Relaxed structures from a DFT study of Al(C2H5)2 adsorbed on Al-terminated Al3Ta(110)

They can include metastable forms and reference structures, such as a clean host or a free molecule. Learned potentials proposed many of the starting structures, and made any amorphous part.

A slab (Al67C4H10Ta18), relaxed in rev-vdW-DF2 with the first 48 atoms held:
99
Lattice="10.8783 0 0 -2.7196 12.8247 0 0 0 27.5" pbc="T T F"
Al 1.36 2.138 6
Al 4.079 2.138 6
Al 6.799 2.138 6
Al 9.518 2.138 6
Al -1.36 6.412 6
Al 1.36 6.412 6
Al 4.079 6.412 6
Al 6.799 6.412 6
Al -1.36 10.687 6
Al 1.36 10.687 6
Al 4.079 10.687 6
Al 6.799 10.687 6
Al 0 0 7.36
Ta 2.72 0 7.36
Al 5.439 0 7.36
Ta 8.159 0 7.36
Ta 0 4.275 7.36
Al 2.72 4.275 7.36
Ta 5.439 4.275 7.36
Al 8.159 4.275 7.36
Al 0 8.55 7.36
Ta 2.72 8.55 7.36
Al 5.439 8.55 7.36
Ta 8.159 8.55 7.36
Al 1.36 2.138 8.72
Al 4.079 2.138 8.72
Al 6.799 2.138 8.72
Al 9.518 2.138 8.72
Al -1.36 6.412 8.72
Al 1.36 6.412 8.72
Al 4.079 6.412 8.72
Al 6.799 6.412 8.72
Al -1.36 10.687 8.72
Al 1.36 10.687 8.72
Al 4.079 10.687 8.72
Al 6.799 10.687 8.72
Ta 0 0 10.079
Al 2.72 0 10.079
Ta 5.439 0 10.079
Al 8.159 0 10.079
Al 0 4.275 10.079
Ta 2.72 4.275 10.079
Al 5.439 4.275 10.079
Ta 8.159 4.275 10.079
Ta 0 8.55 10.079
Al 2.72 8.55 10.079
Ta 5.439 8.55 10.079
Al 8.159 8.55 10.079
Al 1.358 2.136 11.413
Al 4.08 2.135 11.388
Al 6.801 2.14 11.409
Al 9.517 2.137 11.417
Al 1.357 6.415 11.409
Al 4.082 6.403 11.409
Al 6.795 6.413 11.438
Al 9.516 6.418 11.396
Al -1.359 10.689 11.412
Al 1.36 10.689 11.413
Al 4.081 10.689 11.417
Al 6.8 10.684 11.414
Ta -0.004 4.275 12.782
Ta 5.436 4.267 12.812
Ta 8.171 8.546 12.784
Ta 2.72 8.555 12.776
Ta -0.002 12.821 12.786
Ta 5.442 12.822 12.79
Al 2.701 4.276 12.972
Al 8.164 4.305 12.992
Al 5.447 8.54 13.025
Al 0.012 8.565 12.995
Al 2.72 12.814 13.014
Al 8.158 12.823 13.01
Al 4.05 2.115 13.997
Al 6.824 2.118 14.034
Al -1.32 6.437 14.009
Al 4.029 6.455 14.026
Al -1.362 10.68 14.049
Al 1.351 2.136 14.053
Al 9.522 2.143 14.058
Al 1.355 6.413 14.054
Al 1.361 10.69 14.057
Al 4.08 10.685 14.057
Al 6.8 10.681 14.056
Al 6.85 6.467 14.188
Al 5.569 4.598 15.502
H 7.16 7.193 16.237
C 6.805 6.157 16.415
H 8.793 5.235 16.504
H 4.93 1.646 16.621
H 3.672 3.841 16.987
C 4.768 3.783 17.137
H 5.939 6.34 17.08
C 7.913 5.386 17.154
C 5.162 2.334 17.456
H 7.581 4.383 17.468
H 6.241 2.232 17.654
H 4.986 4.429 18.006
H 8.254 5.913 18.059
H 4.626 1.943 18.337

A slab (Al67C4H10Ta18), relaxed in rev-vdW-DF2 with the first 48 atoms held:
99
Lattice="10.8783 0 0 -2.7196 12.8247 0 0 0 27.5" pbc="T T F"
Al 1.36 2.138 6
Al 4.079 2.138 6
Al 6.799 2.138 6
Al 9.518 2.138 6
Al -1.36 6.412 6
Al 1.36 6.412 6
Al 4.079 6.412 6
Al 6.799 6.412 6
Al -1.36 10.687 6
Al 1.36 10.687 6
Al 4.079 10.687 6
Al 6.799 10.687 6
Al 0 0 7.36
Ta 2.72 0 7.36
Al 5.439 0 7.36
Ta 8.159 0 7.36
Ta 0 4.275 7.36
Al 2.72 4.275 7.36
Ta 5.439 4.275 7.36
Al 8.159 4.275 7.36
Al 0 8.55 7.36
Ta 2.72 8.55 7.36
Al 5.439 8.55 7.36
Ta 8.159 8.55 7.36
Al 1.36 2.138 8.72
Al 4.079 2.138 8.72
Al 6.799 2.138 8.72
Al 9.518 2.138 8.72
Al -1.36 6.412 8.72
Al 1.36 6.412 8.72
Al 4.079 6.412 8.72
Al 6.799 6.412 8.72
Al -1.36 10.687 8.72
Al 1.36 10.687 8.72
Al 4.079 10.687 8.72
Al 6.799 10.687 8.72
Ta 0 0 10.079
Al 2.72 0 10.079
Ta 5.439 0 10.079
Al 8.159 0 10.079
Al 0 4.275 10.079
Ta 2.72 4.275 10.079
Al 5.439 4.275 10.079
Ta 8.159 4.275 10.079
Ta 0 8.55 10.079
Al 2.72 8.55 10.079
Ta 5.439 8.55 10.079
Al 8.159 8.55 10.079
Al 1.362 2.14 11.414
Al 4.081 2.138 11.416
Al 6.797 2.134 11.415
Al 9.518 2.14 11.393
Al -1.36 6.411 11.412
Al 1.358 6.411 11.412
Al 4.078 6.415 11.415
Al 6.797 6.411 11.417
Al -1.358 10.685 11.408
Al 1.363 10.682 11.395
Al 4.083 10.685 11.439
Al 6.797 10.695 11.402
Ta 2.723 0 12.78
Ta 8.164 0.003 12.806
Ta 0.002 4.281 12.787
Ta 5.436 4.278 12.79
Ta 8.157 8.546 12.778
Ta 2.707 8.553 12.786
Al 0.018 0.003 12.975
Al 2.721 4.276 13.011
Al 8.158 4.287 13.017
Al -0.013 8.535 12.993
Al 5.43 8.559 13.026
Al 2.716 12.796 12.989
Al 6.778 2.161 14.047
Al 9.544 2.163 14.008
Al 1.362 6.421 14.049
Al -1.356 10.687 14.05
Al 1.319 10.664 14.007
Al 6.843 10.651 14.013
Al 1.368 2.139 14.055
Al 4.076 2.13 14.058
Al 4.077 6.419 14.057
Al 6.796 6.415 14.056
Al 9.516 6.411 14.056
Al 4.027 10.633 14.189
Al 5.267 12.541 15.489
H 3.766 9.91 16.259
C 4.063 10.967 16.417
H 2.012 11.736 16.492
H -2.68 12.821 16.513
H 8.961 1.564 16.988
C 8.856 0.47 17.115
H 4.931 10.843 17.095
C 2.91 11.691 17.133
H 3.163 12.735 17.383
C 7.52 12.671 17.371
H 7.454 11.584 17.543
H 8.208 0.33 17.997
H 2.625 11.191 18.071
H 10.733 0.284 18.255

A slab (Al67C4H10Ta18), relaxed in rev-vdW-DF2 with the first 48 atoms held:
99
Lattice="10.8783 0 0 -2.7196 12.8247 0 0 0 27.5" pbc="T T F"
Al 1.36 2.138 6
Al 4.079 2.138 6
Al 6.799 2.138 6
Al 9.518 2.138 6
Al -1.36 6.412 6
Al 1.36 6.412 6
Al 4.079 6.412 6
Al 6.799 6.412 6
Al -1.36 10.687 6
Al 1.36 10.687 6
Al 4.079 10.687 6
Al 6.799 10.687 6
Al 0 0 7.36
Ta 2.72 0 7.36
Al 5.439 0 7.36
Ta 8.159 0 7.36
Ta 0 4.275 7.36
Al 2.72 4.275 7.36
Ta 5.439 4.275 7.36
Al 8.159 4.275 7.36
Al 0 8.55 7.36
Ta 2.72 8.55 7.36
Al 5.439 8.55 7.36
Ta 8.159 8.55 7.36
Al 1.36 2.138 8.72
Al 4.079 2.138 8.72
Al 6.799 2.138 8.72
Al 9.518 2.138 8.72
Al -1.36 6.412 8.72
Al 1.36 6.412 8.72
Al 4.079 6.412 8.72
Al 6.799 6.412 8.72
Al -1.36 10.687 8.72
Al 1.36 10.687 8.72
Al 4.079 10.687 8.72
Al 6.799 10.687 8.72
Ta 0 0 10.079
Al 2.72 0 10.079
Ta 5.439 0 10.079
Al 8.159 0 10.079
Al 0 4.275 10.079
Ta 2.72 4.275 10.079
Al 5.439 4.275 10.079
Ta 8.159 4.275 10.079
Ta 0 8.55 10.079
Al 2.72 8.55 10.079
Ta 5.439 8.55 10.079
Al 8.159 8.55 10.079
Al 1.361 2.135 11.414
Al 4.08 2.14 11.412
Al 6.799 2.139 11.412
Al 9.52 2.139 11.416
Al -1.358 6.415 11.412
Al 1.358 6.412 11.416
Al 4.077 6.411 11.412
Al 6.8 6.41 11.392
Al -1.363 10.689 11.438
Al 1.357 10.693 11.396
Al 4.077 10.69 11.409
Al 6.802 10.678 11.41
Ta 8.158 0.007 12.776
Ta 0.002 4.272 12.791
Ta 5.436 4.272 12.787
Ta 8.156 8.547 12.806
Ta 2.716 8.55 12.781
Ta 0.013 12.822 12.784
Al 5.451 0.015 12.994
Al 2.718 4.274 13.011
Al 8.159 4.264 13.017
Al 5.423 8.548 12.972
Al 0.003 8.578 12.993
Al -2.712 12.815 13.023
Al 4.077 2.13 14.049
Al -1.343 6.394 14.041
Al 4.071 6.411 14.05
Al 6.775 6.389 14.006
Al 1.401 10.712 14.008
Al 6.747 10.732 14.028
Al 1.361 2.131 14.055
Al 6.8 2.14 14.055
Al 9.519 2.136 14.055
Al 1.361 6.419 14.057
Al 4.074 10.688 14.054
Al -1.306 10.744 14.186
Al 8.281 8.888 15.498
H -1.002 11.457 16.239
C -1.355 10.42 16.414
H 0.635 9.504 16.504
H 6.53 7.566 16.695
C 7.467 8.01 17.088
H -2.217 10.608 17.085
C -0.247 9.649 17.152
H 8.098 7.141 17.354
H -0.576 8.643 17.459
H 6.509 9.703 18.101
H 0.089 10.173 18.061
C 7.156 8.842 18.337
H 8.072 9.238 18.803
H 6.637 8.249 19.107

A slab (Al67C4H10Ta18), relaxed in rev-vdW-DF2 with the first 48 atoms held:
99
Lattice="10.8783 0 0 -2.7196 12.8247 0 0 0 27.5" pbc="T T F"
Al 1.36 2.138 6
Al 4.079 2.138 6
Al 6.799 2.138 6
Al 9.518 2.138 6
Al -1.36 6.412 6
Al 1.36 6.412 6
Al 4.079 6.412 6
Al 6.799 6.412 6
Al -1.36 10.687 6
Al 1.36 10.687 6
Al 4.079 10.687 6
Al 6.799 10.687 6
Al 0 0 7.36
Ta 2.72 0 7.36
Al 5.439 0 7.36
Ta 8.159 0 7.36
Ta 0 4.275 7.36
Al 2.72 4.275 7.36
Ta 5.439 4.275 7.36
Al 8.159 4.275 7.36
Al 0 8.55 7.36
Ta 2.72 8.55 7.36
Al 5.439 8.55 7.36
Ta 8.159 8.55 7.36
Al 1.36 2.138 8.72
Al 4.079 2.138 8.72
Al 6.799 2.138 8.72
Al 9.518 2.138 8.72
Al -1.36 6.412 8.72
Al 1.36 6.412 8.72
Al 4.079 6.412 8.72
Al 6.799 6.412 8.72
Al -1.36 10.687 8.72
Al 1.36 10.687 8.72
Al 4.079 10.687 8.72
Al 6.799 10.687 8.72
Ta 0 0 10.079
Al 2.72 0 10.079
Ta 5.439 0 10.079
Al 8.159 0 10.079
Al 0 4.275 10.079
Ta 2.72 4.275 10.079
Al 5.439 4.275 10.079
Ta 8.159 4.275 10.079
Ta 0 8.55 10.079
Al 2.72 8.55 10.079
Ta 5.439 8.55 10.079
Al 8.159 8.55 10.079
Al 1.358 2.136 11.413
Al 4.079 2.137 11.414
Al 6.8 2.139 11.413
Al 9.518 2.137 11.412
Al 1.363 6.411 11.407
Al 4.077 6.412 11.41
Al 6.799 6.412 11.413
Al 9.517 6.412 11.412
Al -1.36 10.688 11.413
Al 1.362 10.688 11.41
Al 4.075 10.688 11.407
Al 6.8 10.688 11.413
Ta 2.718 0.002 12.788
Ta 8.16 0.005 12.789
Ta -0.002 4.27 12.789
Ta 5.441 4.273 12.788
Ta 2.719 8.55 12.787
Ta 8.159 8.55 12.78
Al 0.001 -0.001 13.01
Al 5.439 0.005 13.013
Al 2.72 4.269 13.013
Al 8.158 4.275 13.01
Al -0.004 8.55 12.979
Al 5.443 8.55 12.979
Al 9.518 2.137 14.05
Al 1.337 6.39 14.038
Al 4.099 6.392 14.045
Al 1.34 10.708 14.045
Al 4.101 10.71 14.038
Al 1.361 2.138 14.054
Al 4.079 2.137 14.056
Al 6.797 2.137 14.054
Al 6.805 6.418 14.053
Al 9.512 6.417 14.052
Al -1.367 10.682 14.053
Al 6.805 10.683 14.052
Al 2.716 8.55 15.649
H 0.143 8.523 16.207
H 5.287 8.574 16.215
C 1.073 8.528 16.805
C 4.356 8.574 16.809
H 1.037 6.379 17.277
H 4.396 10.725 17.27
H 4.365 7.624 17.378
H 1.058 9.481 17.368
C 1.07 7.352 17.798
C 4.358 9.755 17.796
H 1.974 7.346 18.427
H 3.451 9.767 18.422
H 0.202 7.381 18.477
H 5.223 9.726 18.479

A slab (Al67C4H10Ta18), relaxed in rev-vdW-DF2 with the first 48 atoms held:
99
Lattice="10.8783 0 0 -2.7196 12.8247 0 0 0 27.5" pbc="T T F"
Al 1.36 2.138 6
Al 4.079 2.138 6
Al 6.799 2.138 6
Al 9.518 2.138 6
Al -1.36 6.412 6
Al 1.36 6.412 6
Al 4.079 6.412 6
Al 6.799 6.412 6
Al -1.36 10.687 6
Al 1.36 10.687 6
Al 4.079 10.687 6
Al 6.799 10.687 6
Al 0 0 7.36
Ta 2.72 0 7.36
Al 5.439 0 7.36
Ta 8.159 0 7.36
Ta 0 4.275 7.36
Al 2.72 4.275 7.36
Ta 5.439 4.275 7.36
Al 8.159 4.275 7.36
Al 0 8.55 7.36
Ta 2.72 8.55 7.36
Al 5.439 8.55 7.36
Ta 8.159 8.55 7.36
Al 1.36 2.138 8.72
Al 4.079 2.138 8.72
Al 6.799 2.138 8.72
Al 9.518 2.138 8.72
Al -1.36 6.412 8.72
Al 1.36 6.412 8.72
Al 4.079 6.412 8.72
Al 6.799 6.412 8.72
Al -1.36 10.687 8.72
Al 1.36 10.687 8.72
Al 4.079 10.687 8.72
Al 6.799 10.687 8.72
Ta 0 0 10.079
Al 2.72 0 10.079
Ta 5.439 0 10.079
Al 8.159 0 10.079
Al 0 4.275 10.079
Ta 2.72 4.275 10.079
Al 5.439 4.275 10.079
Ta 8.159 4.275 10.079
Ta 0 8.55 10.079
Al 2.72 8.55 10.079
Ta 5.439 8.55 10.079
Al 8.159 8.55 10.079
Al 1.363 2.137 11.414
Al 4.081 2.133 11.411
Al 6.799 2.134 11.413
Al 9.518 2.143 11.416
Al 1.356 6.407 11.397
Al 4.076 6.41 11.409
Al 6.803 6.421 11.408
Al 9.516 6.411 11.438
Al -1.358 10.685 11.409
Al 1.359 10.687 11.416
Al 4.078 10.688 11.414
Al 6.798 10.69 11.388
Ta 2.722 0.001 12.789
Ta 8.156 0.004 12.786
Ta 0.012 4.282 12.784
Ta 5.44 4.264 12.778
Ta 2.717 8.549 12.781
Ta 8.155 8.558 12.814
Al 0 0.012 13.015
Al 5.439 0 13.007
Al 2.73 4.26 12.995
Al 8.168 4.284 13.025
Al 0.005 8.52 12.992
Al 5.421 8.549 12.973
Al 1.401 6.388 14.008
Al 6.748 6.367 14.024
Al -1.334 10.708 14.033
Al 6.771 10.708 13.998
Al 1.357 2.146 14.054
Al 4.078 2.133 14.052
Al 6.802 2.138 14.052
Al 9.521 2.145 14.059
Al 4.075 6.41 14.054
Al 1.362 10.682 14.059
Al 4.071 10.689 14.054
Al -1.309 6.356 14.188
Al 8.29 8.223 15.502
H -1.001 5.622 16.236
C -1.355 6.659 16.413
H 0.634 7.576 16.51
H 7.684 11.171 16.631
H 6.394 8.989 16.981
H 8.655 6.475 17.076
C 7.489 9.035 17.138
C -0.248 7.426 17.156
H -0.58 8.43 17.469
C 7.897 10.478 17.467
H -1.904 10.566 17.68
H 7.696 8.382 18.004
H 0.088 6.899 18.063
H 7.355 10.872 18.342
